Relaxed crystal structures

BaCdO2 (Pnma), relaxed in r2SCAN+rVV10:
{"group": "Pnma", "cell": {"a": 6.131, "b": 3.652, "c": 11.91}, "sites": [["Ba", "4c", 0.1026, 0.25, 0.1421], ["Cd", "4c", 0.4073, 0.25, 0.8929], ["O", "4c", 0.1462, 0.25, 0.7494], ["O", "4c", 0.2197, 0.25, 0.4826]]}
